Relaxed structures: Au4In3Sn2Sb

One point defect at a time was put into Au4In3Sn2Sb: Au-on-In antisite (site 1 of 3); Au vacancy (next to 1 Au, 4 In and 3 Sn); Sn-on-Au antisite (next to 1 Au, 1 In and 6 Sn). The perfect cell has 30 atoms. Its lattice was held, and the atoms relaxed.

A neutral Au-on-In antisite (site 1 of 3) in Au4In3Sn2Sb (P3m1), 30-atom cell, relaxed in r2SCAN (VASP):
{"group": "P31m", "cell": {"a": 7.878, "c": 13.33}, "sites": [["Au", "1a", 0, 0, 0.1963], ["Au", "1a", 0, 0, 0.4068], ["Au", "1a", 0, 0, 0.9905], ["Au", "2b", "1/3", "2/3", 0.003], ["Au", "2b", "1/3", "2/3", 0.2194], ["Au", "3c", 0, 0.3278, 0.501], ["Au", "3c", 0, 0.3366, 0.715], ["In", "1a", 0, 0, 0.7815], ["In", "2b", "1/3", "2/3", 0.4326], ["In", "2b", "1/3", "2/3", 0.7877], ["In", "3c", 0, 0.335, 0.9273], ["Sb", "3c", 0, 0.6736, 0.6046], ["Sn", "3c", 0, 0.3201, 0.2911], ["Sn", "3c", 0, 0.6617, 0.1026]]}

A neutral Au-on-In antisite (site 1 of 3) in Au4In3Sn2Sb (P3m1), 30-atom cell, relaxed in PBEsol (VASP):
{"group": "P31m", "cell": {"a": 7.827, "c": 13.204}, "sites": [["Au", "1a", 0, 0, 0.198], ["Au", "1a", 0, 0, 0.4096], ["Au", "1a", 0, 0, 0.9924], ["Au", "2b", "1/3", "2/3", 0.0032], ["Au", "2b", "1/3", "2/3", 0.2182], ["Au", "3c", 0, 0.3279, 0.5015], ["Au", "3c", 0, 0.3363, 0.7138], ["In", "1a", 0, 0, 0.7822], ["In", "2b", "1/3", "2/3", 0.4322], ["In", "2b", "1/3", "2/3", 0.7874], ["In", "3c", 0, 0.3348, 0.9271], ["Sb", "3c", 0, 0.6735, 0.6041], ["Sn", "3c", 0, 0.3204, 0.2907], ["Sn", "3c", 0, 0.6621, 0.1032]]}

A neutral Au vacancy (next to 1 Au, 4 In and 3 Sn) in Au4In3Sn2Sb (P3m1), 30-atom cell, relaxed in r2SCAN (VASP):
{"group": "P31m", "cell": {"a": 7.878, "c": 13.33}, "sites": [["Au", "1a", 0, 0, 0.1997], ["Au", "2b", "1/3", "2/3", 0.2126], ["Au", "2b", "1/3", "2/3", 0.9975], ["Au", "3c", 0, 0.3311, 0.4962], ["Au", "3c", 0, 0.3329, 0.7149], ["In", "1a", 0, 0, 0.4237], ["In", "1a", 0, 0, 0.7945], ["In", "2b", "1/3", "2/3", 0.4288], ["In", "2b", "1/3", "2/3", 0.7886], ["In", "3c", 0, 0.3081, 0.9335], ["Sb", "3c", 0, 0.669, 0.6119], ["Sn", "3c", 0, 0.3314, 0.2812], ["Sn", "3c", 0, 0.6739, 0.0997]]}

A neutral Au vacancy (next to 1 Au, 4 In and 3 Sn) in Au4In3Sn2Sb (P3m1), 30-atom cell, relaxed in PBEsol (VASP):
{"group": "P31m", "cell": {"a": 7.827, "c": 13.204}, "sites": [["Au", "1a", 0, 0, 0.1983], ["Au", "2b", "1/3", "2/3", 0.2123], ["Au", "2b", "1/3", "2/3", 0.9983], ["Au", "3c", 0, 0.3315, 0.4974], ["Au", "3c", 0, 0.333, 0.7141], ["In", "1a", 0, 0, 0.4241], ["In", "1a", 0, 0, 0.7937], ["In", "2b", "1/3", "2/3", 0.4289], ["In", "2b", "1/3", "2/3", 0.7888], ["In", "3c", 0, 0.3074, 0.9336], ["Sb", "3c", 0, 0.6683, 0.6115], ["Sn", "3c", 0, 0.3308, 0.2813], ["Sn", "3c", 0, 0.6729, 0.0995]]}

A neutral Sn-on-Au antisite (next to 1 Au, 1 In and 6 Sn) in Au4In3Sn2Sb (P3m1), 30-atom cell, relaxed in r2SCAN (VASP):
{"group": "P31m", "cell": {"a": 7.878, "c": 13.33}, "sites": [["Au", "1a", 0, 0, 0.0025], ["Au", "2b", "1/3", "2/3", 0.2123], ["Au", "2b", "1/3", "2/3", 0.9942], ["Au", "3c", 0, 0.3319, 0.7146], ["Au", "3c", 0, 0.3363, 0.4993], ["In", "1a", 0, 0, 0.4431], ["In", "1a", 0, 0, 0.7868], ["In", "2b", "1/3", "2/3", 0.4312], ["In", "2b", "1/3", "2/3", 0.7841], ["In", "3c", 0, 0.3295, 0.9255], ["Sb", "3c", 0, 0.6657, 0.6137], ["Sn", "1a", 0, 0, 0.2126], ["Sn", "3c", 0, 0.3477, 0.2896], ["Sn", "3c", 0, 0.6497, 0.0895]]}

A neutral Sn-on-Au antisite (next to 1 Au, 1 In and 6 Sn) in Au4In3Sn2Sb (P3m1), 30-atom cell, relaxed in PBEsol (VASP):
{"group": "P31m", "cell": {"a": 7.827, "c": 13.204}, "sites": [["Au", "1a", 0, 0, 0.0026], ["Au", "2b", "1/3", "2/3", 0.2117], ["Au", "2b", "1/3", "2/3", 0.995], ["Au", "3c", 0, 0.3319, 0.7137], ["Au", "3c", 0, 0.3359, 0.5], ["In", "1a", 0, 0, 0.4425], ["In", "1a", 0, 0, 0.7867], ["In", "2b", "1/3", "2/3", 0.4317], ["In", "2b", "1/3", "2/3", 0.7841], ["In", "3c", 0, 0.3295, 0.9252], ["Sb", "3c", 0, 0.6656, 0.613], ["Sn", "1a", 0, 0, 0.2124], ["Sn", "3c", 0, 0.3483, 0.2893], ["Sn", "3c", 0, 0.6506, 0.0907]]}
